Relaxed structures: Cmcm Fe3Al2Si4(010) on P63/mmc Lu(10-11)

3 cells of Fe3Al2Si4(010) on 5 of Lu(10-11), with [100] along [4-51-3]; the film is strained by +2.1% and −1.1% in the plane and +0.2% along its normal. The learned potential PET-MAD placed the film on the substrate, for up to three pairs of terminations. DFT then relaxed up to 6 Å on each side of the interface, with the rest of the substrate held and the rest of the film rigid, and the same atoms of each slab alone.

The interface (24 Al, 36 Fe, 50 Lu and 48 Si atoms), relaxed in r2SCAN+rVV10:
158
Lattice="-8.7496 -6.2451 0 8.7496 -6.2451 0 0 0 38.4" pbc="T T F"
Lu 0.005 -11.326 7.599
Lu -5.245 -5.08 7.599
Lu -1.745 -5.08 7.599
Lu 1.755 -5.08 7.599
Lu 5.254 -5.08 7.599
Lu -3.498 -7.956 8.042
Lu 0.002 -7.956 8.042
Lu 3.502 -7.956 8.042
Lu -1.748 -1.711 8.042
Lu 1.752 -1.711 8.042
Lu -1.75 -9.892 10.069
Lu 1.75 -9.892 10.069
Lu -3.499 -3.647 10.069
Lu 0 -3.647 10.069
Lu 3.5 -3.647 10.069
Lu -5.247 -6.53 10.546
Lu -1.747 -6.53 10.546
Lu 1.753 -6.53 10.546
Lu 5.253 -6.53 10.546
Lu 0.003 -0.284 10.546
Lu -3.5 -8.484 12.689
Lu 0 -8.484 12.689
Lu 3.5 -8.484 12.689
Lu -1.75 -2.239 12.689
Lu 1.75 -2.239 12.689
Lu -7 -5.116 13.131
Lu -3.5 -5.116 13.131
Lu 0 -5.116 13.131
Lu 3.5 -5.116 13.131
Lu 7 -5.116 13.131
Lu -0.084 -0.76 15.21
Lu -5.152 -6.981 15.334
Lu 1.782 -6.88 15.279
Lu 5.287 -7.115 15.489
Lu -1.755 -3.808 15.499
Lu -0.032 -10.016 15.592
Lu -3.582 -9.914 15.65
Lu -1.638 -7.125 15.589
Lu 3.361 -9.885 15.671
Lu 1.738 -3.462 15.846
Lu -7.132 -6.054 17.89
Lu 3.558 -5.556 17.92
Lu -3.589 -5.153 17.947
Lu 1.012 -8.289 18.001
Lu 6.894 -5.257 18.003
Lu -1.217 -2.276 18.107
Lu 0.465 -5.107 18.386
Lu -5.049 -8.706 18.451
Lu 3.911 -8.497 18.521
Lu -1.81 -8.003 19.238
Si 0.001 -10.193 19.556
Si 2.165 -6.781 20.025
Al -6.064 -4.449 20.049
Si 5.047 -4.402 20.017
Al 1.249 -2.536 19.964
Al -0.212 -0.29 20.117
Al -4.458 -6.655 20.238
Al -1.648 -4.69 20.152
Al -2.955 -2.414 20.352
Fe 1.316 -8.783 21.153
Fe -0.052 -6.584 21.205
Fe 2.761 -4.641 21.172
Fe -1.593 -10.816 21.256
Fe -6.704 -6.666 21.256
Fe 4.271 -6.629 21.253
Fe -3.804 -4.567 21.32
Fe -0.825 -2.487 21.327
Fe -3.158 -8.751 21.352
Si 3.6 -8.862 21.566
Si 6.57 -6.753 21.643
Si 0.488 -4.392 21.558
Si 3.333 -2.381 21.554
Si 0.737 -11.021 21.7
Si -2.408 -6.534 21.67
Si -0.886 -8.701 22.003
Si 2.062 -6.685 22.389
Si 4.963 -4.561 22.391
Si -5.258 -5.624 22.617
Si -2.291 -3.564 22.629
Si 0.619 -1.454 22.619
Si -0.95 -11.715 23.323
Si 1.96 -9.625 23.263
Si -3.74 -7.808 23.313
Si 4.883 -7.566 23.283
Si -0.742 -5.75 23.264
Si 2.161 -3.71 23.258
Fe -2.252 -9.739 23.703
Fe 0.533 -7.757 23.669
Fe -5.999 -7.723 23.693
Fe -7.402 -5.626 23.705
Fe -3.052 -5.6 23.694
Fe 3.512 -5.617 23.722
Fe -4.516 -3.521 23.676
Fe -0.118 -3.54 23.69
Fe -1.575 -1.449 23.701
Al -0.032 -9.898 24.818
Al 2.862 -7.827 24.802
Al -1.689 -7.562 24.798
Al 5.788 -5.73 24.812
Al 1.232 -5.503 24.809
Al 4.157 -3.413 24.806
Si -5.232 -5.613 24.963
Si -2.321 -3.525 24.968
Si 0.596 -1.462 24.968
Si -2.321 -9.781 26.06
Si 0.595 -7.699 26.06
Si 3.512 -5.617 26.06
Al -5.869 -7.833 26.187
Al -2.953 -5.751 26.187
Al -7.521 -5.477 26.186
Al -0.036 -3.669 26.187
Al -4.605 -3.396 26.186
Al -1.688 -1.314 26.186
Fe -0.135 -9.784 27.331
Fe -1.588 -7.688 27.329
Fe 2.782 -7.702 27.331
Fe -5.236 -5.615 27.275
Fe 1.329 -5.606 27.329
Fe 5.698 -5.621 27.331
Fe -2.319 -3.533 27.275
Fe 4.245 -3.525 27.329
Fe 0.597 -1.451 27.275
Si 2.142 -9.901 27.698
Si 5.058 -7.82 27.698
Si -3.864 -7.574 27.695
Si 7.975 -5.738 27.698
Si -0.947 -5.493 27.695
Si 1.969 -3.411 27.695
Si -2.32 -9.776 28.38
Si 0.596 -7.694 28.38
Si 3.513 -5.612 28.38
Si -6.699 -6.651 28.615
Si -3.783 -4.569 28.615
Si -0.866 -2.487 28.615
Si 0.514 -10.697 29.414
Si 3.43 -8.616 29.414
Si -2.238 -6.774 29.413
Si 6.347 -6.534 29.414
Si 0.678 -4.692 29.413
Si 3.595 -2.61 29.413
Fe -0.861 -8.734 29.744
Fe -4.525 -6.654 29.702
Fe 2.056 -6.652 29.744
Fe -5.951 -4.576 29.707
Fe -1.609 -4.572 29.702
Fe 4.973 -4.571 29.744
Fe -3.035 -2.494 29.707
Fe 1.308 -2.49 29.702
Fe -0.118 -0.413 29.707
Al -1.536 -10.902 30.794
Al 1.38 -8.82 30.794
Al -3.107 -8.652 30.793
Al 4.297 -6.738 30.794
Al -0.191 -6.57 30.793
Al 2.726 -4.488 30.793
Si -6.676 -6.678 30.93
Si -3.76 -4.597 30.93
Si -0.843 -2.515 30.93

The strained slab of Cmcm Fe3Al2Si4(010) alone (24 Al, 36 Fe and 48 Si atoms), relaxed in r2SCAN+rVV10:
108
Lattice="-8.7496 -6.2451 0 8.7496 -6.2451 0 0 0 24" pbc="T T F"
Si -1.074 -8.453 6.544
Si 2.254 -7.102 6.509
Si 5.255 -4.951 6.507
Al 1.386 -2.622 6.645
Al -4.439 -6.798 6.696
Al -1.529 -4.697 6.69
Al -6.019 -4.547 6.671
Al -3.119 -2.436 6.733
Al -0.173 -0.38 6.675
Fe -1.52 -10.792 7.742
Fe 1.225 -8.837 7.738
Fe -6.688 -6.694 7.7
Fe -0.095 -6.657 7.749
Fe 4.229 -6.693 7.738
Fe -3.781 -4.609 7.683
Fe 2.771 -4.592 7.748
Fe -0.883 -2.513 7.69
Fe -3.075 -8.786 7.757
Si 3.539 -8.886 8.044
Si 6.517 -6.757 8.043
Si -2.383 -6.594 8.048
Si 0.511 -4.458 8.049
Si 0.717 -11.035 8.072
Si -5.345 -8.656 8.051
Si 2.034 -6.647 8.826
Si 4.938 -4.574 8.822
Si -0.872 -8.767 8.892
Si -5.235 -5.652 9.068
Si -2.332 -3.56 9.072
Si 0.595 -1.491 9.057
Si 4.879 -7.603 9.745
Si -0.96 -11.745 9.762
Si 1.942 -9.677 9.762
Si -3.696 -7.864 9.758
Si -0.767 -5.773 9.756
Si 2.149 -3.708 9.757
Fe -5.981 -7.727 10.148
Fe -3.057 -5.644 10.132
Fe -4.514 -3.574 10.129
Fe -0.149 -3.55 10.142
Fe -1.585 -1.474 10.132
Fe -2.342 -9.822 10.222
Fe 0.606 -7.716 10.217
Fe -7.414 -5.665 10.161
Fe 3.515 -5.654 10.216
Al -0.053 -9.931 11.298
Al 2.875 -7.856 11.279
Al -1.687 -7.599 11.281
Al 5.784 -5.78 11.281
Al 1.234 -5.517 11.294
Al 4.141 -3.439 11.295
Si -5.245 -5.644 11.424
Si -2.322 -3.565 11.423
Si 0.591 -1.482 11.421
Si -2.326 -9.812 12.532
Si 0.591 -7.73 12.532
Si 3.507 -5.648 12.532
Al -5.874 -7.864 12.659
Al -2.958 -5.782 12.659
Al -7.526 -5.508 12.658
Al -0.041 -3.7 12.659
Al -4.609 -3.427 12.658
Al -1.693 -1.345 12.658
Fe -5.241 -5.646 13.747
Fe -2.324 -3.564 13.747
Fe 0.593 -1.482 13.747
Fe -0.14 -9.815 13.803
Fe -1.592 -7.719 13.802
Fe 2.777 -7.733 13.803
Fe 5.694 -5.652 13.803
Fe 1.324 -5.637 13.802
Fe 4.24 -3.556 13.802
Si 2.137 -9.932 14.17
Si 5.053 -7.851 14.17
Si -3.869 -7.605 14.168
Si 7.97 -5.769 14.17
Si -0.952 -5.524 14.168
Si 1.965 -3.442 14.168
Si -2.325 -9.807 14.852
Si 0.591 -7.725 14.852
Si 3.508 -5.643 14.852
Si -6.704 -6.681 15.088
Si -3.787 -4.6 15.088
Si -0.871 -2.518 15.088
Si 0.509 -10.728 15.887
Si 3.426 -8.647 15.887
Si -2.243 -6.805 15.886
Si 6.342 -6.565 15.887
Si 0.674 -4.723 15.886
Si 3.59 -2.641 15.886
Fe -0.865 -8.765 16.217
Fe -4.53 -6.684 16.174
Fe 2.051 -6.683 16.217
Fe -5.956 -4.607 16.18
Fe -1.614 -4.603 16.174
Fe 4.968 -4.602 16.217
Fe -3.04 -2.525 16.18
Fe 1.303 -2.521 16.174
Fe -0.123 -0.444 16.18
Al -1.541 -10.933 17.267
Al 1.376 -8.851 17.267
Al -3.112 -8.682 17.266
Al 4.292 -6.769 17.267
Al -0.195 -6.601 17.266
Al 2.721 -4.519 17.266
Si -6.681 -6.709 17.403
Si -3.765 -4.628 17.403
Si -0.848 -2.546 17.403

The interface (24 Al, 36 Fe, 50 Lu and 48 Si atoms), relaxed in r2SCAN+rVV10:
158
Lattice="-8.7496 -6.2451 0 8.7496 -6.2451 0 0 0 38.4" pbc="T T F"
Lu 0.005 -11.326 7.392
Lu -5.245 -5.08 7.392
Lu -1.745 -5.08 7.392
Lu 1.755 -5.08 7.392
Lu 5.254 -5.08 7.392
Lu -3.498 -7.956 7.836
Lu 0.002 -7.956 7.836
Lu 3.502 -7.956 7.836
Lu -1.748 -1.711 7.836
Lu 1.752 -1.711 7.836
Lu -1.75 -9.892 9.863
Lu 1.75 -9.892 9.863
Lu -3.499 -3.647 9.863
Lu 0 -3.647 9.863
Lu 3.5 -3.647 9.863
Lu -5.247 -6.53 10.34
Lu -1.747 -6.53 10.34
Lu 1.753 -6.53 10.34
Lu 5.253 -6.53 10.34
Lu 0.003 -0.284 10.34
Lu -3.5 -8.484 12.483
Lu 0 -8.484 12.483
Lu 3.5 -8.484 12.483
Lu -1.75 -2.239 12.483
Lu 1.75 -2.239 12.483
Lu -7 -5.116 12.925
Lu -3.5 -5.116 12.925
Lu 0 -5.116 12.925
Lu 3.5 -5.116 12.925
Lu 7 -5.116 12.925
Lu -0.09 -0.627 14.909
Lu -5.413 -7.128 15.054
Lu -1.593 -6.955 15.054
Lu 5.225 -6.856 15.113
Lu 1.772 -7.167 15.307
Lu 3.459 -9.973 15.364
Lu -1.606 -3.688 15.364
Lu 1.842 -3.891 15.539
Lu -3.528 -9.782 15.608
Lu -0.137 -9.926 15.747
Lu -3.459 -6.084 17.419
Lu -6.854 -5.442 17.567
Lu -3.477 -2.567 17.572
Lu 0.289 -1.962 17.575
Lu 6.706 -5.639 18.114
Lu -0.104 -5.338 18.083
Lu 3.322 -5.973 18.247
Lu 3.576 -2.83 18.533
Lu 1.873 -8.731 18.651
Si -4.66 -4.398 19.261
Si -1.469 -2.743 19.399
Si -0.173 -10.385 19.582
Lu -1.863 -8.225 19.635
Si -6.942 -7.201 19.587
Al -4.587 -6.852 20.273
Si 1.345 -6.574 20.339
Al -2.207 -5.085 20.309
Si 4.764 -4.75 20.269
Al 0.902 -3.108 20.296
Al 4.996 -8.676 20.446
Al -0.564 -0.555 20.476
Al -6.65 -4.798 20.575
Fe 2.354 -4.717 21.529
Fe -3.661 -9.016 21.645
Fe 0.778 -8.979 21.572
Fe 3.672 -6.859 21.584
Fe 6.725 -4.809 21.555
Fe -0.605 -6.808 21.685
Fe -4.315 -4.762 21.669
Fe -1.437 -2.756 21.688
Fe -7.217 -6.846 21.79
Si 2.856 -2.469 21.908
Si 3.048 -9.095 21.969
Si 6.032 -6.99 21.952
Si -0.06 -4.645 21.988
Si 0.177 -11.196 22.092
Si -2.911 -6.759 22.062
Si -1.416 -8.934 22.416
Si 1.537 -6.891 22.698
Si 4.493 -4.831 22.673
Si -5.735 -5.81 23.018
Si -2.868 -3.759 23.005
Si 0.042 -1.691 22.978
Si 4.342 -7.765 23.629
Si 1.648 -3.886 23.608
Si 1.421 -9.838 23.672
Si -4.241 -8.055 23.657
Si -1.298 -5.939 23.693
Si 7.262 -5.703 23.678
Fe -2.796 -9.97 24.041
Fe 0.022 -7.946 24.055
Fe -7.947 -5.828 24.113
Fe -3.59 -5.825 24.075
Fe 2.989 -5.824 24.058
Fe -5.047 -3.733 24.065
Fe -0.654 -3.736 24.069
Fe -2.13 -1.66 24.057
Fe 2.24 -1.674 24.073
Al -0.564 -10.132 25.199
Al 2.349 -8.039 25.19
Al -2.231 -7.772 25.192
Al 5.26 -5.963 25.188
Al 0.71 -5.68 25.184
Al 3.611 -3.61 25.186
Si -5.768 -5.824 25.346
Si -2.852 -3.743 25.346
Si 0.065 -1.661 25.346
Si -2.853 -9.99 26.425
Si 0.064 -7.908 26.425
Si 2.98 -5.826 26.425
Al 0.71 -11.95 26.59
Al 3.627 -9.868 26.59
Al 6.543 -7.786 26.59
Al -3.498 -5.94 26.59
Al -0.582 -3.858 26.59
Al 2.335 -1.776 26.59
Fe -0.665 -9.993 27.688
Fe -2.121 -7.896 27.687
Fe 2.252 -7.912 27.688
Fe -5.769 -5.823 27.671
Fe 0.796 -5.815 27.687
Fe 5.168 -5.83 27.688
Fe -2.853 -3.741 27.671
Fe 3.712 -3.733 27.687
Fe 0.064 -1.659 27.671
Si 1.62 -10.126 28.082
Si 4.537 -8.044 28.082
Si -4.404 -7.767 28.077
Si 7.453 -5.963 28.082
Si -1.487 -5.685 28.077
Si 1.429 -3.604 28.077
Si -2.85 -9.986 28.734
Si 0.067 -7.904 28.734
Si 2.983 -5.823 28.734
Si -7.228 -6.864 29.301
Si -4.311 -4.782 29.301
Si -1.394 -2.7 29.301
Si -0.021 -10.906 29.776
Si 2.896 -8.824 29.776
Si -2.764 -6.982 29.771
Si 5.812 -6.742 29.776
Si 0.153 -4.901 29.771
Si 3.069 -2.819 29.771
Fe -1.391 -8.943 30.085
Fe -5.002 -6.925 30.073
Fe 1.525 -6.862 30.085
Fe -2.085 -4.843 30.073
Fe 4.442 -4.78 30.085
Fe -6.533 -4.725 30.078
Fe 0.832 -2.761 30.073
Fe -3.616 -2.643 30.078
Fe -0.699 -0.561 30.078
Al 0.837 -9.018 31.13
Al -3.628 -8.868 31.127
Al 3.754 -6.936 31.13
Al -0.712 -6.786 31.127
Al 6.67 -4.855 31.13
Al 2.205 -4.705 31.127

The strained slab of Cmcm Fe3Al2Si4(010) alone (24 Al, 36 Fe and 48 Si atoms), relaxed in r2SCAN+rVV10:
108
Lattice="-8.7496 -6.2451 0 8.7496 -6.2451 0 0 0 25.6" pbc="T T F"
Si -7.296 -6.87 6.787
Si -4.317 -4.804 6.761
Si -1.418 -2.696 6.798
Al -4.963 -7.017 7.943
Al 2.156 -10.905 7.956
Si -1.021 -9.418 7.982
Al 5.02 -8.849 7.956
Al 7.96 -6.739 8.034
Si 1.268 -6.532 8.046
Si 4.671 -5.339 7.998
Al -2.066 -4.948 7.989
Al 0.878 -2.844 7.973
Fe -3.633 -8.926 9.244
Fe 0.877 -8.865 9.232
Fe 3.54 -6.971 9.224
Fe -0.725 -6.885 9.246
Fe 6.592 -4.803 9.23
Fe 2.264 -4.746 9.232
Fe -7.269 -6.842 9.265
Fe -4.333 -4.809 9.278
Fe -1.433 -2.712 9.252
Si -0.049 -4.667 9.543
Si 0.158 -11.129 9.558
Si 3.103 -9.183 9.586
Si 5.909 -7.029 9.554
Si -3.007 -6.734 9.556
Si 2.848 -2.524 9.552
Si -1.46 -8.918 10.265
Si 4.391 -4.739 10.284
Si 1.469 -6.848 10.397
Si -5.8 -5.831 10.57
Si -2.878 -3.761 10.566
Si 0.026 -1.659 10.559
Si -1.341 -5.967 11.249
Si 7.238 -5.712 11.238
Si 1.593 -3.873 11.243
Si 1.4 -9.841 11.261
Si -4.247 -8.052 11.252
Si 4.29 -7.779 11.256
Fe -7.984 -5.816 11.644
Fe -0.695 -3.748 11.637
Fe -2.164 -1.674 11.635
Fe -2.872 -10.002 11.691
Fe 0 -7.934 11.701
Fe -3.621 -5.835 11.661
Fe 2.973 -5.808 11.698
Fe -5.056 -3.766 11.676
Fe 2.208 -1.651 11.652
Al -0.598 -10.148 12.786
Al 2.314 -8.048 12.802
Al -2.266 -7.767 12.798
Al 5.245 -5.975 12.782
Al 0.659 -5.682 12.783
Al 3.579 -3.599 12.796
Si -5.801 -5.831 12.937
Si -2.884 -3.749 12.937
Si 0.033 -1.667 12.937
Si -2.885 -9.996 14.016
Si 0.031 -7.914 14.016
Si 2.948 -5.832 14.016
Al 0.678 -11.956 14.18
Al 3.594 -9.874 14.18
Al 6.511 -7.793 14.18
Al -3.531 -5.946 14.181
Al -0.614 -3.864 14.181
Al 2.302 -1.782 14.181
Fe -0.697 -10 15.279
Fe -2.153 -7.903 15.278
Fe 2.219 -7.918 15.279
Fe -5.801 -5.829 15.261
Fe 0.763 -5.821 15.278
Fe 5.136 -5.836 15.279
Fe -2.885 -3.747 15.261
Fe 3.68 -3.739 15.278
Fe 0.032 -1.666 15.261
Si 1.588 -10.132 15.673
Si 4.505 -8.051 15.673
Si -4.436 -7.773 15.668
Si 7.421 -5.969 15.673
Si -1.52 -5.691 15.668
Si 1.397 -3.61 15.668
Si -2.882 -9.992 16.325
Si 0.034 -7.91 16.325
Si 2.951 -5.829 16.325
Si -7.26 -6.87 16.892
Si -4.343 -4.788 16.892
Si -1.427 -2.706 16.892
Si -0.053 -10.912 17.366
Si 2.863 -8.831 17.366
Si -2.796 -6.989 17.362
Si 5.78 -6.749 17.366
Si 0.12 -4.907 17.362
Si 3.037 -2.825 17.362
Fe -1.424 -8.949 17.675
Fe -5.034 -6.931 17.663
Fe 1.493 -6.868 17.675
Fe -2.117 -4.849 17.663
Fe 4.409 -4.786 17.675
Fe -6.565 -4.731 17.668
Fe 0.799 -2.767 17.663
Fe -3.648 -2.649 17.668
Fe -0.732 -0.567 17.668
Al 0.805 -9.024 18.721
Al -3.661 -8.874 18.717
Al 3.721 -6.943 18.721
Al -0.744 -6.793 18.717
Al 6.638 -4.861 18.721
Al 2.172 -4.711 18.717

The interface (24 Al, 36 Fe, 50 Lu and 48 Si atoms), relaxed in r2SCAN+rVV10:
158
Lattice="-8.7496 -6.2451 0 8.7496 -6.2451 0 0 0 38.4" pbc="T T F"
Lu 0.005 -11.326 7.155
Lu -5.245 -5.08 7.155
Lu -1.745 -5.08 7.155
Lu 1.755 -5.08 7.155
Lu 5.254 -5.08 7.155
Lu -3.498 -7.956 7.598
Lu 0.002 -7.956 7.598
Lu 3.502 -7.956 7.598
Lu -1.748 -1.711 7.598
Lu 1.752 -1.711 7.598
Lu -1.75 -9.892 9.626
Lu 1.75 -9.892 9.626
Lu -3.499 -3.647 9.626
Lu 0 -3.647 9.626
Lu 3.5 -3.647 9.626
Lu -5.247 -6.53 10.102
Lu -1.747 -6.53 10.102
Lu 1.753 -6.53 10.102
Lu 5.253 -6.53 10.102
Lu 0.003 -0.284 10.102
Lu -3.5 -8.484 12.245
Lu 0 -8.484 12.245
Lu 3.5 -8.484 12.245
Lu -1.75 -2.239 12.245
Lu 1.75 -2.239 12.245
Lu -7 -5.116 12.687
Lu -3.5 -5.116 12.687
Lu 0 -5.116 12.687
Lu 3.5 -5.116 12.687
Lu 7 -5.116 12.687
Lu -1.732 -6.898 14.665
Lu 5.181 -7.071 14.819
Lu -3.471 -9.928 14.928
Lu 1.888 -6.96 14.862
Lu 0.009 -0.704 14.935
Lu -5.21 -7.131 15.073
Lu 1.512 -3.603 15.188
Lu 3.39 -9.962 15.253
Lu -1.913 -3.669 15.337
Lu -0.016 -9.652 15.477
Lu 6.792 -5.536 17.053
Lu -2.531 -8.228 17.422
Lu 0.255 -5.962 17.371
Lu 3.555 -4.442 17.43
Lu 1.711 -1.632 17.905
Lu 1.997 -8.702 18.107
Lu 4.833 -7.504 18.286
Lu -4.682 -5.005 18.503
Lu -1.35 -2.869 18.462
Lu 0.378 -11.509 18.828
Al -0.421 -8.296 19.426
Al -4.633 -8.125 19.418
Al -1.903 -5.919 19.389
Al 5.705 -4.174 19.424
Al 1.162 -4.002 19.431
Al 2.565 -6.207 19.494
Fe 6.974 -6.092 20.508
Fe -0.107 -1.879 20.518
Fe 3.896 -8.257 20.554
Fe -2.503 -8.19 20.626
Fe -6.243 -6.222 20.563
Fe 0.369 -6.104 20.552
Fe 3.367 -4.054 20.555
Fe -3.173 -4.047 20.568
Fe 1.22 -10.152 20.672
Si 4.687 -6.013 20.882
Si 2.08 -2.159 20.934
Si -1.108 -10.136 20.979
Si 1.675 -7.994 20.988
Si -3.87 -6.261 20.958
Si -0.91 -4.133 20.956
Si -2.497 -1.938 21.141
Si -5.353 -4.157 21.341
Si -8.357 -6.051 21.56
Si -3.951 -9.262 21.912
Si -1.061 -7.126 21.922
Si 1.869 -5.064 21.885
Si 3.422 -7.3 22.585
Si -5.522 -7.027 22.613
Si 6.338 -5.239 22.561
Si -2.584 -4.932 22.592
Si 0.344 -2.824 22.583
Si 0.504 -9.338 22.674
Fe -1.787 -9.243 23.009
Fe -3.226 -7.16 23.003
Fe 1.117 -7.105 23.025
Fe -6.83 -5.05 23.024
Fe -0.297 -5.051 22.985
Fe 4.058 -5.092 22.97
Fe -3.936 -2.987 23.006
Fe 2.632 -3.023 23.013
Fe -1.085 -0.939 22.982
Al -0.41 -11.217 24.095
Al 2.549 -9.113 24.109
Al 5.428 -7.04 24.092
Al -4.58 -5.191 24.102
Al -1.677 -3.113 24.091
Al 1.222 -1.017 24.101
Si 1.885 -5.072 24.248
Si -3.956 -9.234 24.258
Si -1.041 -7.164 24.26
Si -6.869 -5.075 25.371
Si -3.953 -2.994 25.371
Si -1.036 -0.912 25.371
Al -1.671 -9.357 25.491
Al 1.246 -7.275 25.491
Al -3.321 -7.036 25.491
Al 4.162 -5.194 25.491
Al -0.405 -4.954 25.491
Al 2.512 -2.873 25.491
Fe -0.301 -11.313 26.616
Fe -3.953 -9.237 26.564
Fe 2.616 -9.231 26.616
Fe -1.036 -7.155 26.564
Fe 5.532 -7.149 26.616
Fe -4.69 -5.075 26.617
Fe 1.881 -5.074 26.564
Fe -1.774 -2.994 26.617
Fe 1.143 -0.912 26.617
Si 0.343 -9.118 26.986
Si -5.333 -7.275 26.988
Si 3.259 -7.036 26.986
Si -2.416 -5.193 26.988
Si 6.176 -4.955 26.986
Si 0.5 -3.111 26.988
Si -6.873 -5.071 27.714
Si -3.956 -2.989 27.714
Si -1.04 -0.908 27.714
Si -2.501 -8.189 27.902
Si 0.416 -6.107 27.902
Si 3.332 -4.025 27.902
Si -0.947 -10.408 28.688
Si 1.969 -8.326 28.688
Si 4.886 -6.244 28.688
Si -4.047 -5.982 28.691
Si -1.13 -3.9 28.691
Si 1.786 -1.819 28.691
Fe -4.664 -8.205 28.992
Fe -0.331 -8.184 28.987
Fe -8.33 -6.112 29.026
Fe -1.748 -6.124 28.992
Fe 2.586 -6.102 28.987
Fe -5.414 -4.03 29.026
Fe 1.169 -4.042 28.992
Fe 5.502 -4.021 28.987
Fe -2.497 -1.949 29.026
Al 1.035 -10.117 30.245
Si -2.477 -8.221 30.214
Al 3.952 -8.036 30.245
Si 0.44 -6.139 30.214
Al 6.868 -5.954 30.245
Si 3.356 -4.058 30.214
Al -6.026 -6.281 30.252
Al -3.109 -4.199 30.252
Al -0.193 -2.117 30.252
Si -8.327 -6.115 31.382
Si -5.41 -4.033 31.382
Si -2.494 -1.951 31.382

The strained slab of Cmcm Fe3Al2Si4(010) alone (24 Al, 36 Fe and 48 Si atoms), relaxed in r2SCAN+rVV10:
108
Lattice="-8.7496 -6.2451 0 8.7496 -6.2451 0 0 0 25.6" pbc="T T F"
Al -0.255 -8.289 6.841
Al -4.742 -8.114 6.841
Al 2.661 -6.207 6.841
Al -1.826 -6.033 6.841
Al 5.578 -4.126 6.841
Al 1.091 -3.951 6.841
Fe 1.106 -10.22 7.919
Fe -2.499 -8.202 7.888
Fe 4.023 -8.139 7.919
Fe -6.104 -6.183 7.919
Fe 0.418 -6.12 7.888
Fe 6.939 -6.057 7.919
Fe -3.188 -4.101 7.919
Fe 3.334 -4.038 7.888
Fe -0.271 -2.02 7.919
Si -1.128 -10.162 8.224
Si 1.788 -8.081 8.224
Si -3.87 -6.241 8.224
Si 4.705 -5.999 8.224
Si -0.953 -4.159 8.224
Si 1.964 -2.078 8.224
Si -8.332 -6.12 8.652
Si -5.415 -4.038 8.652
Si -2.499 -1.957 8.652
Si -3.957 -9.243 9.251
Si -1.041 -7.161 9.251
Si 1.876 -5.079 9.251
Si 0.515 -9.383 9.908
Si 3.432 -7.302 9.908
Si -5.513 -7.021 9.908
Si 6.349 -5.22 9.908
Si -2.596 -4.939 9.908
Si 0.32 -2.857 9.908
Fe -1.776 -9.239 10.313
Fe -3.222 -7.165 10.313
Fe 1.141 -7.157 10.313
Fe -6.873 -5.08 10.334
Fe -0.306 -5.083 10.313
Fe 4.058 -5.076 10.313
Fe -3.957 -2.998 10.334
Fe 2.611 -3.002 10.313
Fe -1.04 -0.916 10.334
Al -0.395 -11.207 11.412
Al 2.521 -9.125 11.412
Al 5.438 -7.043 11.412
Al -4.602 -5.198 11.412
Al -1.685 -3.116 11.412
Al 1.231 -1.035 11.412
Si -3.957 -9.244 11.582
Si -1.041 -7.162 11.582
Si 1.876 -5.081 11.582
Si -6.873 -5.082 12.691
Si -3.956 -3 12.691
Si -1.04 -0.918 12.691
Al -1.674 -9.364 12.81
Al 1.242 -7.282 12.81
Al -3.325 -7.043 12.811
Al 4.159 -5.2 12.81
Al -0.408 -4.961 12.811
Al 2.508 -2.879 12.811
Fe -0.304 -11.319 13.936
Fe -3.956 -9.244 13.884
Fe 2.612 -9.238 13.936
Fe -1.04 -7.162 13.884
Fe 5.529 -7.156 13.936
Fe -4.694 -5.082 13.937
Fe 1.877 -5.08 13.884
Fe -1.777 -3 13.937
Fe 1.139 -0.919 13.937
Si 0.339 -9.125 14.306
Si -5.336 -7.281 14.308
Si 3.256 -7.043 14.306
Si -2.42 -5.199 14.308
Si 6.172 -4.961 14.306
Si 0.497 -3.118 14.308
Si -6.876 -5.078 15.034
Si -3.96 -2.996 15.034
Si -1.043 -0.914 15.034
Si -2.504 -8.195 15.222
Si 0.412 -6.114 15.222
Si 3.329 -4.032 15.222
Si -0.951 -10.414 16.008
Si 1.965 -8.332 16.008
Si 4.882 -6.251 16.008
Si -4.051 -5.989 16.011
Si -1.134 -3.907 16.011
Si 1.782 -1.825 16.011
Fe -4.668 -8.212 16.312
Fe -0.334 -8.191 16.307
Fe -8.334 -6.119 16.346
Fe -1.751 -6.13 16.312
Fe 2.582 -6.109 16.307
Fe -5.417 -4.037 16.346
Fe 1.165 -4.049 16.312
Fe 5.499 -4.027 16.307
Fe -2.501 -1.955 16.346
Si -2.481 -8.228 17.534
Si 0.436 -6.146 17.534
Si 3.353 -4.064 17.534
Al 1.031 -10.124 17.565
Al 3.948 -8.042 17.565
Al -6.029 -6.287 17.572
Al 6.865 -5.961 17.565
Al -3.113 -4.205 17.572
Al -0.196 -2.124 17.572
Si -8.33 -6.121 18.701
Si -5.414 -4.04 18.701
Si -2.497 -1.958 18.701
